Relaxed structures from a DFT study of an adlayer of NH3 on W(110)

They can include metastable forms and reference structures, such as a clean host or a free molecule. Learned potentials proposed many of the starting structures, and made any amorphous part.

A slab (H30N10W64), relaxed in rev-vdW-DF2 with the first 32 atoms held:
104
Lattice="10.9878 0 0 -3.6626 10.3594 0 0 0 22.5" pbc="T T F"
W 0 0 6
W 2.747 0 6
W 5.494 0 6
W 8.241 0 6
W -0.916 2.59 6
W 1.831 2.59 6
W 4.578 2.59 6
W 7.325 2.59 6
W -1.831 5.18 6
W 0.916 5.18 6
W 3.663 5.18 6
W 6.41 5.18 6
W -2.747 7.769 6
W 0 7.769 6
W 2.747 7.769 6
W 5.494 7.769 6
W 0.916 1.295 8.243
W 3.663 1.295 8.243
W 6.41 1.295 8.243
W 9.156 1.295 8.243
W 0 3.885 8.243
W 2.747 3.885 8.243
W 5.494 3.885 8.243
W 8.241 3.885 8.243
W -0.916 6.475 8.243
W 1.831 6.475 8.243
W 4.578 6.475 8.243
W 7.325 6.475 8.243
W -1.831 9.064 8.243
W 0.916 9.064 8.243
W 3.663 9.064 8.243
W 6.41 9.064 8.243
W 5.495 0 10.477
W 8.245 0.006 10.494
W 1.824 2.607 10.48
W 4.581 2.591 10.491
W 7.325 2.585 10.489
W 10.07 2.587 10.474
W -1.813 5.179 10.48
W 0.912 5.175 10.492
W 3.675 5.176 10.492
W 6.394 5.183 10.483
W -2.747 7.772 10.491
W -0.007 7.78 10.492
W 2.745 7.767 10.477
W 5.493 7.77 10.477
W -0.908 10.346 10.483
W 7.32 10.358 10.489
W 0.927 1.315 12.604
W 3.652 1.273 12.602
W 8.256 3.902 12.604
W 1.819 6.458 12.607
W 7.308 6.458 12.602
W 3.653 9.051 12.598
W 6.401 1.281 12.729
W 9.165 1.308 12.726
W -0.009 3.873 12.726
W 2.744 3.884 12.726
W 5.52 3.894 12.706
W -0.915 6.472 12.726
W 4.577 6.483 12.73
W -1.831 9.092 12.706
W 0.924 9.066 12.73
W 6.4 9.052 12.729
N 2.926 3.474 15.045
N 0.042 3.944 15.037
H 6.239 5.19 14.988
N -1.362 6.508 15.045
H -0.849 10.202 14.988
N 6.223 1.135 15.058
N 9.213 1.375 15.053
H 3.92 3.244 15.143
N 6.031 4.181 15.084
H 3.26 6.046 15.115
N 4.143 6.58 15.084
H -1.908 7.369 15.143
H 0.951 7.679 15.114
N 1.16 8.689 15.084
N 6.321 8.835 15.058
N -1.731 9.67 15.085
H 1.219 0.054 15.168
H 5.205 1.054 15.194
H 2.417 2.585 15.171
H 6.969 3.757 15.168
H 8.955 5.733 15.171
H 6.584 7.849 15.194
H 6.653 0.245 15.349
H 10.2 1.327 15.34
H 8.839 2.29 15.34
H 0.622 4.764 15.274
H 3.889 7.553 15.299
H 2.162 8.774 15.299
H 5.339 8.945 15.349
H 0.46 3.101 15.45
H -0.893 4.058 15.45
H 8.694 0.641 15.553
H 6.577 1.876 15.676
H 6.902 9.417 15.675
H 2.661 4.138 15.791
H 4.77 6.246 15.834
H -0.648 6.477 15.791
H 0.635 9.168 15.834
H 5.514 4.016 15.969
H -1.715 9.129 15.971

A slab (H30N10W64), relaxed in rev-vdW-DF2 with the first 32 atoms held:
104
Lattice="10.9878 0 0 -3.6626 10.3594 0 0 0 22.5" pbc="T T F"
W 0 0 6
W 2.747 0 6
W 5.494 0 6
W 8.241 0 6
W -0.916 2.59 6
W 1.831 2.59 6
W 4.578 2.59 6
W 7.325 2.59 6
W -1.831 5.18 6
W 0.916 5.18 6
W 3.663 5.18 6
W 6.41 5.18 6
W -2.747 7.769 6
W 0 7.769 6
W 2.747 7.769 6
W 5.494 7.769 6
W 0.916 1.295 8.243
W 3.663 1.295 8.243
W 6.41 1.295 8.243
W 9.156 1.295 8.243
W 0 3.885 8.243
W 2.747 3.885 8.243
W 5.494 3.885 8.243
W 8.241 3.885 8.243
W -0.916 6.475 8.243
W 1.831 6.475 8.243
W 4.578 6.475 8.243
W 7.325 6.475 8.243
W -1.831 9.064 8.243
W 0.916 9.064 8.243
W 3.663 9.064 8.243
W 6.41 9.064 8.243
W 8.246 0.004 10.504
W 10.973 0.008 10.485
W 1.821 2.603 10.488
W 4.579 2.589 10.481
W 7.337 2.577 10.489
W 10.071 2.591 10.485
W -1.818 5.174 10.487
W 0.912 5.175 10.501
W 3.66 5.181 10.48
W 6.396 5.189 10.474
W 0.002 7.768 10.479
W 2.747 7.769 10.489
W 5.492 7.772 10.479
W 8.239 7.771 10.481
W -0.902 10.349 10.472
W 1.834 10.358 10.48
W 0.934 1.286 12.625
W 3.641 1.269 12.61
W 5.514 3.903 12.61
W 8.22 3.9 12.632
W 7.31 6.449 12.612
W 1.831 6.471 12.625
W -1.823 9.09 12.611
W 3.66 9.06 12.623
W 6.405 1.28 12.733
W 9.174 1.316 12.747
W -0.018 3.871 12.737
W 2.755 3.894 12.733
W -0.908 6.486 12.73
W 4.574 6.475 12.739
W 0.911 9.064 12.738
W 6.415 9.053 12.74
N -0.012 3.875 15.042
N 9.201 1.322 15.054
N 6.113 1.497 15.061
N 3.039 3.626 15.075
N 4.418 6.497 15.055
N -1.219 6.694 15.056
N 1.107 8.931 15.053
N 6.542 8.902 15.053
H 5.11 1.346 15.224
H 6.308 2.494 15.23
H 2.824 2.625 15.201
H -2.092 6.175 15.22
H -1.419 7.69 15.206
H 6.897 7.955 15.23
H 8.574 0.563 15.35
H 4.045 3.742 15.251
H 0.569 4.678 15.315
H 3.519 6.057 15.282
H 1.069 7.942 15.327
H 2.044 9.27 15.306
H 0.434 3.017 15.38
H 4.368 7.456 15.418
H 1.739 0.56 15.485
H 10.127 1.141 15.468
H 8.85 2.202 15.457
H -0.935 3.949 15.497
H 5.19 5.985 15.508
H 5.632 8.996 15.526
H 7.195 9.579 15.473
H 7.551 4.38 15.644
H 0.389 9.468 15.563
H 6.644 0.915 15.726
H -0.497 6.394 15.729
H 2.519 4.185 15.77
N 1.221 0.597 16.388
N 8.076 4.055 16.48
H 1.563 1.416 16.905
H -2.135 10.14 16.934
H 7.425 3.492 17.041
H 8.275 4.888 17.048

A slab (H30N10W64), relaxed in rev-vdW-DF2 with the first 32 atoms held:
104
Lattice="10.9878 0 0 -3.6626 10.3594 0 0 0 22.5" pbc="T T F"
W 0 0 6
W 2.747 0 6
W 5.494 0 6
W 8.241 0 6
W -0.916 2.59 6
W 1.831 2.59 6
W 4.578 2.59 6
W 7.325 2.59 6
W -1.831 5.18 6
W 0.916 5.18 6
W 3.663 5.18 6
W 6.41 5.18 6
W -2.747 7.769 6
W 0 7.769 6
W 2.747 7.769 6
W 5.494 7.769 6
W 0.916 1.295 8.243
W 3.663 1.295 8.243
W 6.41 1.295 8.243
W 9.156 1.295 8.243
W 0 3.885 8.243
W 2.747 3.885 8.243
W 5.494 3.885 8.243
W 8.241 3.885 8.243
W -0.916 6.475 8.243
W 1.831 6.475 8.243
W 4.578 6.475 8.243
W 7.325 6.475 8.243
W -1.831 9.064 8.243
W 0.916 9.064 8.243
W 3.663 9.064 8.243
W 6.41 9.064 8.243
W 5.487 0.015 10.487
W 8.24 0.001 10.472
W -0.919 2.603 10.482
W 1.834 2.586 10.494
W 4.572 2.587 10.493
W 7.322 2.59 10.478
W -1.821 5.167 10.483
W 0.925 5.169 10.489
W 3.655 5.195 10.487
W 6.409 5.18 10.472
W -2.75 7.783 10.482
W 0.002 7.766 10.494
W 2.741 7.767 10.493
W 5.49 7.769 10.478
W -3.652 10.347 10.483
W -0.906 10.349 10.489
W 0.908 1.263 12.635
W 9.175 1.309 12.596
W 5.491 3.898 12.608
W -0.923 6.443 12.635
W 7.343 6.489 12.596
W 3.66 9.078 12.608
W 3.655 1.299 12.712
W 6.437 1.317 12.717
W -0.018 3.859 12.72
W 2.751 3.881 12.705
W 8.215 3.887 12.721
W 1.824 6.479 12.712
W 4.606 6.497 12.717
W -1.849 9.039 12.72
W 0.92 9.06 12.705
W 6.384 9.066 12.721
H 9.783 3.059 14.876
H 7.952 8.239 14.876
N 4.004 1.42 15.007
H 7.883 1.544 14.979
N 2.51 3.752 15.006
N 2.173 6.6 15.006
H 6.052 6.724 14.979
N 0.678 8.931 15.006
N 6.887 1.301 15.113
H 4.419 2.358 15.111
H 2.157 2.787 15.074
N -0.315 3.551 15.061
N 7.855 4.274 15.099
N 5.055 6.48 15.114
H 2.587 7.538 15.111
H 0.325 7.966 15.073
N -2.147 8.731 15.061
N 6.023 9.453 15.1
H 10.021 0.067 15.2
H 4.75 0.762 15.228
H 6.827 4.29 15.153
H 8.19 5.247 15.2
H 2.919 5.942 15.228
H 4.996 9.469 15.153
H 1.754 4.362 15.32
H -0.078 9.541 15.32
H 6.859 0.378 15.572
H 0.261 2.873 15.575
H 3.324 3.874 15.626
H -0.484 4.389 15.639
H 5.029 5.557 15.572
H -1.57 8.053 15.575
H 1.491 9.054 15.626
H -2.316 9.569 15.639
H 3.229 1.285 15.673
H 6.471 2.004 15.744
H 1.398 6.465 15.673
H 4.639 7.183 15.745
H 8.209 3.717 15.894
H 6.377 8.897 15.895
